Relaxed structures: F-43m CdSe(110) on P42/mnm TiO2(110)

3 cells of CdSe(110) on 4 of TiO2(110), with [001] along [001]; the film is strained by +0.1% and −3.2% in the plane and +1.9% along its normal. The learned potential PET-MAD placed the film on the substrate, for up to three pairs of terminations. DFT then relaxed up to 6 Å on each side of the interface, with the rest of the substrate held and the rest of the film rigid, and the same atoms of each slab alone.

The interface (33 Cd, 96 O, 33 Se and 48 Ti atoms), relaxed in r2SCAN+rVV10:
210
Lattice="5.9148 0 0 0 12.9754 0 0 0 57.6" pbc="T T F"
O 0.01 6.484 7.265
O 2.968 6.484 7.265
O 0.01 12.972 7.265
O 2.968 12.972 7.265
Ti 1.497 0.003 8.327
Ti 4.454 0.003 8.327
Ti 1.497 6.491 8.327
Ti 4.454 6.491 8.327
O 1.484 2.026 8.393
O 4.441 2.026 8.393
O 1.485 4.46 8.399
O 4.442 4.46 8.399
O 1.484 8.514 8.393
O 4.441 8.514 8.393
O 1.485 10.948 8.399
O 4.442 10.948 8.399
Ti 0.004 3.245 8.721
Ti 2.961 3.245 8.721
Ti 0.004 9.732 8.721
Ti 2.961 9.732 8.721
O 0 0.003 9.804
O 2.958 0.003 9.804
O 0 6.491 9.804
O 2.958 6.491 9.804
O 0 3.242 10.518
O 2.957 3.242 10.518
O 0 9.73 10.518
O 2.957 9.73 10.518
Ti 0.012 -0.001 11.656
Ti 2.969 -0.001 11.656
Ti 0.012 6.487 11.656
Ti 2.969 6.487 11.656
O 1.478 1.298 11.765
O 4.436 1.298 11.765
O 1.478 5.187 11.764
O 4.435 5.187 11.764
O 1.478 7.786 11.765
O 4.436 7.786 11.765
O 1.478 11.675 11.764
O 4.435 11.675 11.764
Ti 1.478 3.243 11.876
Ti 4.436 3.243 11.876
Ti 1.478 9.731 11.876
Ti 4.436 9.731 11.876
O 0 3.244 13.052
O 2.957 3.244 13.052
O 0 9.732 13.052
O 2.957 9.732 13.052
O 0 0 13.756
O 2.957 0 13.756
O 0 6.488 13.756
O 2.957 6.488 13.756
Ti 1.479 0 15.026
Ti 4.436 0 15.026
O 1.479 1.974 15.026
O 4.436 1.974 15.026
Ti 0 3.244 15.026
Ti 2.957 3.244 15.026
O 1.479 4.514 15.026
O 4.436 4.514 15.026
Ti 1.479 6.488 15.026
Ti 4.436 6.488 15.026
O 1.479 8.462 15.026
O 4.436 8.462 15.026
Ti 0 9.732 15.026
Ti 2.957 9.732 15.026
O 1.479 11.001 15.026
O 4.436 11.001 15.026
O 0 0 16.296
O 2.957 0 16.296
O 0 6.488 16.296
O 2.957 6.488 16.296
O 0 3.244 17
O 2.957 3.244 17
O 0 9.732 17
O 2.957 9.732 17
Ti 0 0 18.27
Ti 2.957 0 18.27
O 1.479 1.27 18.27
O 4.436 1.27 18.27
Ti 1.479 3.244 18.27
Ti 4.436 3.244 18.27
O 1.479 5.218 18.27
O 4.436 5.218 18.27
Ti 0 6.488 18.27
Ti 2.957 6.488 18.27
O 1.479 7.758 18.27
O 4.436 7.758 18.27
Ti 1.479 9.732 18.27
Ti 4.436 9.732 18.27
O 1.479 11.705 18.27
O 4.436 11.705 18.27
O 0 3.244 19.54
O 2.957 3.244 19.54
O 0 9.732 19.54
O 2.957 9.732 19.54
O 0 0 20.244
O 2.957 0 20.244
O 0 6.488 20.244
O 2.957 6.488 20.244
Ti 1.478 0.055 21.437
Ti 4.438 0.055 21.437
Ti 1.469 6.548 21.442
Ti 4.445 6.544 21.445
O 1.48 1.945 21.5
O 4.436 1.944 21.508
O 1.48 4.532 21.514
O 4.436 4.534 21.522
O 1.48 8.448 21.509
O 4.436 8.445 21.518
O 1.481 11.034 21.505
O 4.436 11.034 21.513
Ti 0.005 3.288 21.595
Ti 2.958 3.288 21.602
Ti 0.006 9.78 21.595
Ti 2.96 9.779 21.602
O 0.008 0.003 22.813
O 2.953 0.002 22.798
O 0.009 6.492 22.797
O 2.945 6.488 22.759
O 0.013 3.209 23.457
O 2.949 3.217 23.468
O 0.014 9.763 23.458
O 2.949 9.758 23.469
Ti 2.96 6.484 24.562
Ti 0.004 12.973 24.63
Ti 2.963 12.971 24.606
Ti 5.91 6.485 24.664
O 4.42 5.25 24.774
O 4.419 7.72 24.775
O 1.489 1.222 24.945
O 4.436 1.223 24.898
Ti 4.46 3.249 24.867
Ti 1.496 3.251 24.932
O 1.488 5.265 24.867
O 1.49 7.704 24.869
Ti 1.494 9.716 24.932
Ti 4.459 9.719 24.868
O 1.488 11.747 24.942
O 4.436 11.747 24.895
O 0.001 3.346 25.955
O 2.987 3.333 26.028
O 0 9.623 25.956
O 2.987 9.637 26.028
Se 4.95 6.485 27.72
Cd 3.747 4.15 28.235
Cd 3.748 8.82 28.235
Se 5.025 1.908 28.277
Se 5.021 11.065 28.274
Cd 3.616 0 29.2
Cd 0.349 6.483 30.055
Se 1.989 4.395 30.221
Se 1.989 8.572 30.22
Cd 0.444 10.684 30.448
Cd 0.444 2.283 30.454
Se 1.716 12.971 30.842
Se 4.986 6.481 32.438
Cd 3.324 4.426 32.528
Cd 3.324 8.536 32.527
Se 4.849 2.261 32.626
Se 4.852 10.7 32.624
Cd 3.552 12.966 32.729
Cd 0.424 2.156 34.776
Se 1.926 4.319 34.775
Cd 0.424 6.481 34.776
Se 1.926 8.644 34.775
Cd 0.424 10.806 34.776
Se 1.926 12.969 34.775
Se 4.884 2.156 36.977
Cd 3.381 4.318 36.978
Se 4.884 6.481 36.977
Cd 3.381 8.643 36.978
Se 4.884 10.806 36.977
Cd 3.381 12.969 36.978
Cd 0.424 2.156 39.179
Se 1.926 4.319 39.179
Cd 0.424 6.481 39.179
Se 1.926 8.644 39.179
Cd 0.424 10.806 39.179
Se 1.926 12.969 39.179
Se 4.884 2.156 41.381
Cd 3.381 4.318 41.381
Se 4.884 6.481 41.381
Cd 3.381 8.643 41.381
Se 4.884 10.806 41.381
Cd 3.381 12.969 41.381
Cd 0.424 2.156 43.583
Se 1.926 4.319 43.582
Cd 0.424 6.481 43.583
Se 1.926 8.644 43.582
Cd 0.424 10.806 43.583
Se 1.926 12.969 43.582
Cd 3.426 0.002 45.731
Cd 3.426 4.327 45.731
Cd 3.426 8.652 45.731
Se 4.931 2.165 45.82
Se 4.931 6.49 45.82
Se 4.931 10.815 45.82
Se 1.932 0.01 47.914
Se 1.932 4.335 47.914
Se 1.932 8.66 47.914
Cd 0.426 2.172 48.102
Cd 0.426 6.497 48.102
Cd 0.426 10.822 48.102
Cd 3.854 0.012 49.644
Cd 3.854 4.337 49.644
Cd 3.854 8.662 49.644
Se 5.054 2.174 50.38
Se 5.054 6.499 50.38
Se 5.054 10.824 50.38

The strained slab of F-43m CdSe(110) alone (33 Cd and 33 Se atoms), relaxed in r2SCAN+rVV10:
66
Lattice="5.9148 0 0 0 12.9754 0 0 0 35.84" pbc="T T F"
Se 5.073 2.163 6.719
Se 5.073 6.488 6.719
Se 5.073 10.813 6.719
Cd 3.873 0.001 7.455
Cd 3.873 4.326 7.455
Cd 3.873 8.652 7.455
Cd 0.444 2.162 8.997
Cd 0.444 6.487 8.997
Cd 0.444 10.812 8.997
Se 1.95 -0.001 9.185
Se 1.95 4.325 9.185
Se 1.95 8.65 9.185
Se 4.949 2.154 11.28
Se 4.949 6.479 11.28
Se 4.949 10.804 11.28
Cd 3.445 4.316 11.367
Cd 3.445 8.641 11.367
Cd 3.445 12.966 11.367
Cd 0.443 2.145 13.517
Se 1.945 4.308 13.516
Cd 0.443 6.47 13.517
Se 1.945 8.633 13.516
Cd 0.443 10.795 13.517
Se 1.945 12.958 13.516
Se 4.902 2.145 15.718
Cd 3.4 4.308 15.718
Se 4.902 6.471 15.718
Cd 3.4 8.633 15.718
Se 4.902 10.796 15.718
Cd 3.4 12.958 15.718
Cd 0.443 2.145 17.92
Se 1.945 4.308 17.92
Cd 0.443 6.47 17.92
Se 1.945 8.633 17.92
Cd 0.443 10.795 17.92
Se 1.945 12.958 17.92
Se 4.902 2.145 20.121
Cd 3.4 4.308 20.122
Se 4.902 6.471 20.121
Cd 3.4 8.633 20.122
Se 4.902 10.796 20.121
Cd 3.4 12.958 20.122
Cd 0.443 2.145 22.324
Se 1.945 4.308 22.323
Cd 0.443 6.47 22.324
Se 1.945 8.633 22.323
Cd 0.443 10.795 22.324
Se 1.945 12.958 22.323
Cd 3.445 4.316 24.472
Cd 3.445 8.641 24.472
Cd 3.445 12.966 24.472
Se 4.95 2.154 24.561
Se 4.95 6.479 24.561
Se 4.95 10.804 24.561
Se 1.951 -0.001 26.654
Se 1.951 4.324 26.654
Se 1.951 8.649 26.654
Cd 0.444 2.162 26.843
Cd 0.444 6.487 26.843
Cd 0.444 10.812 26.843
Cd 3.873 0.001 28.385
Cd 3.873 4.326 28.385
Cd 3.873 8.651 28.385
Se 5.073 2.163 29.121
Se 5.073 6.488 29.121
Se 5.073 10.813 29.121
